Relaxed point defects in ThNi2Si2 (I4/mmm)

Each is one defect in a periodic cell, named by the atoms that it adds and removes. Nearby atoms may have rearranged, and its site needn't be the most stable one. Unless it was free, the lattice is the bulk crystal's, which may come from another functional.

One Th vacancy (Ni24Si24Th11), relaxed in r2SCAN:
59
Lattice="6.1113 6.1113 4.7493 4.0742 -4.0742 9.4986 0 0 -18.9973" pbc="T T T"
Si 4.1 4.1 -15.499
Th 2.05 2.05 -14.23
Si 0 0 -12.975
Si 4.111 4.111 -13.004
Ni 2.052 -0.05 -11.861
Ni 4.075 2.073 -11.876
Ni 6.105 4.051 -11.855
Si 2.027 2.027 -10.754
Si 6.107 2.02 -10.745
Si 6.109 6.109 -10.734
Th 0 0 -9.499
Th 4.072 -0.017 -9.498
Th 4.07 4.07 -9.482
Si 2.083 -2.08 -8.256
Si 2.026 2.026 -8.251
Si 6.111 2.024 -8.253
Ni 4.083 -2.034 -7.107
Ni 2.061 -0.04 -7.137
Ni 6.129 -0.017 -7.124
Ni 4.073 2.038 -7.124
Ni 8.145 2.028 -7.141
Ni 6.151 4.05 -7.111
Si 0 0 -6.023
Si 4.087 0 -5.995
Si 8.191 4.028 -5.992
Si 4.086 4.086 -5.997
Th 2.041 2.041 -4.766
Th 2.037 -2.037 -4.749
Th 6.129 2.04 -4.75
Si 0.003 0.003 -3.514
Si 4.091 0.004 -3.503
Si 4.085 4.085 -3.494
Ni 4.024 -2.022 -2.363
Ni 2.06 0.006 -2.393
Ni 6.148 0.001 -2.377
Ni 4.038 2.036 -2.372
Ni 8.126 2.031 -2.356
Ni 6.162 4.059 -2.387
Si 2 2 -1.244
Si 6.094 2.033 -1.246
Th 4.057 -0.003 0
Th 4.061 4.061 -0.018
Si 1.994 -1.991 1.243
Si 6.098 2.037 1.246
Si 2.011 2.011 1.251
Ni 4.034 -2.013 2.362
Ni 2.041 0.009 2.392
Ni 6.113 -0.001 2.375
Ni 4.057 2.054 2.375
Ni 8.124 2.077 2.388
Ni 6.102 4.071 2.358
Si 4.075 0.013 3.504
Si 8.103 4.117 3.507
Th 2.037 -2.037 4.749
Th 6.114 2.055 4.749
Si 4.078 0.017 5.996
Ni 4.08 -2.014 7.105
Ni 6.111 -0.036 7.127
Ni 8.133 2.087 7.112

One Ni vacancy (Ni23Si24Th12), relaxed in r2SCAN:
59
Lattice="6.1113 6.1113 4.7493 4.0742 -4.0742 9.4986 0 0 -18.9973" pbc="T T T"
Si 4.096 4.076 -15.487
Si 4.073 4.053 -13.009
Ni 2.034 -0.01 -11.873
Ni 4.062 2.021 -11.873
Ni 6.111 4.072 -11.877
Si 2.038 -2.039 -10.731
Si 6.101 2.033 -10.743
Th 4.077 -4.06 -9.451
Th 4.073 -0.013 -9.455
Th 4.076 4.072 -9.506
Th 8.143 4.075 -9.504
Si 6.115 2.055 -8.254
Si 2.052 -2.036 -8.226
Ni 2.008 0.029 -7.124
Ni 6.133 0.024 -7.122
Ni 4.075 2.026 -7.128
Ni 8.144 2.029 -7.108
Ni 6.106 4.086 -7.124
Si 4.075 -4.061 -6.026
Si 4.073 -0.015 -6.022
Si 4.075 4.074 -5.999
Th 2.05 -2.035 -4.793
Th 6.098 -2.04 -4.797
Th 2.042 2.037 -4.751
Th 6.108 2.041 -4.749
Th 6.111 6.107 -4.748
Si 4.078 -4.067 -3.52
Si 4.076 -0.001 -3.517
Si 4.074 4.073 -3.5
Ni 4.073 -2.031 -2.375
Ni 2.047 0.003 -2.375
Ni 6.12 0.005 -2.391
Ni 4.062 2.042 -2.375
Ni 8.124 2.015 -2.376
Ni 6.122 4.074 -2.37
Si 6.107 -2.039 -1.251
Si 2.042 -2.036 -1.248
Si 6.093 2.034 -1.245
Th 4.073 0.005 0.005
Th 4.076 4.072 0.008
Si 6.111 -2.017 1.24
Si 6.116 2.048 1.244
Ni 4.079 -2.041 2.375
Ni 2.061 -0.024 2.375
Ni 6.118 0.017 2.373
Ni 4.076 2.037 2.379
Ni 8.159 2.039 2.359
Ni 6.128 4.086 2.375
Si 4.09 -0.004 3.507
Th 6.112 2.037 4.749
Si 4.076 -4.07 6
Si 4.073 -0.004 5.997
Si 8.152 4.059 5.991
Ni 4.068 -2.036 7.125
Ni 6.11 -0.01 7.14
Ni 8.131 2.03 7.125
Si 6.104 -2.041 8.269
Si 10.166 2.037 8.259
Si 6.098 -2.038 10.775

One Si vacancy (Ni24Si23Th12), relaxed in r2SCAN:
59
Lattice="6.1113 6.1113 4.7493 4.0742 -4.0742 9.4986 0 0 -18.9973" pbc="T T T"
Si 4.067 4.067 -15.487
Th 2.008 -2.009 -14.285
Th 2.007 2.007 -14.28
Th 6.103 6.103 -14.187
Si 4.056 4.056 -12.987
Si 0.007 0.007 -12.919
Ni 6.105 3.88 -11.959
Ni 2.05 0.007 -11.857
Ni 4.08 2.018 -11.862
Si 2.047 2.047 -10.738
Si 6.115 1.988 -10.713
Th 0.006 0.006 -9.477
Th 4.074 0.001 -9.474
Th 4.116 4.116 -9.54
Si 2.064 2.064 -8.258
Si 6.12 2.054 -8.241
Ni 4.07 -1.858 -7.197
Ni 2.032 0.033 -7.112
Ni 6.1 0.017 -7.104
Ni 8.16 2.029 -7.115
Ni 4.087 2.064 -7.121
Ni 6.11 4.078 -7.109
Si 4.068 0.044 -5.964
Si 4.083 4.083 -5.978
Si 8.148 4.072 -5.987
Th 2.066 -2.066 -4.787
Th 2.034 2.034 -4.735
Th 6.107 2.037 -4.729
Si 4.059 -0.005 -3.493
Si 4.067 4.067 -3.494
Si 8.141 4.08 -3.475
Ni 7.954 2.031 -2.461
Ni 4.081 -2.024 -2.359
Ni 2.023 -0.006 -2.365
Ni 6.092 0.006 -2.363
Ni 4.04 2.03 -2.359
Ni 6.092 4.077 -2.355
Si 2.019 2.019 -1.225
Si 6.063 2.041 -1.214
Si 6.11 6.11 -1.234
Th 4.076 0 0.025
Th 4.068 4.068 0.023
Si 6.11 6.11 1.244
Si 2.037 2.037 1.276
Si 6.128 2.046 1.257
Ni 2.216 -0.005 2.302
Ni 4.107 -2.042 2.386
Ni 6.138 0.013 2.378
Ni 4.092 2.026 2.395
Ni 8.152 2.035 2.389
Ni 6.104 4.086 2.384
Si 4.118 -0.006 3.534
Si 8.146 4.074 3.511
Th 6.111 2.033 4.769
Si 4.069 -0.015 6.006
Si 8.155 4.067 6.024
Ni 4.068 -2.051 7.134
Ni 6.104 -0.034 7.139
Ni 8.152 2.018 7.144
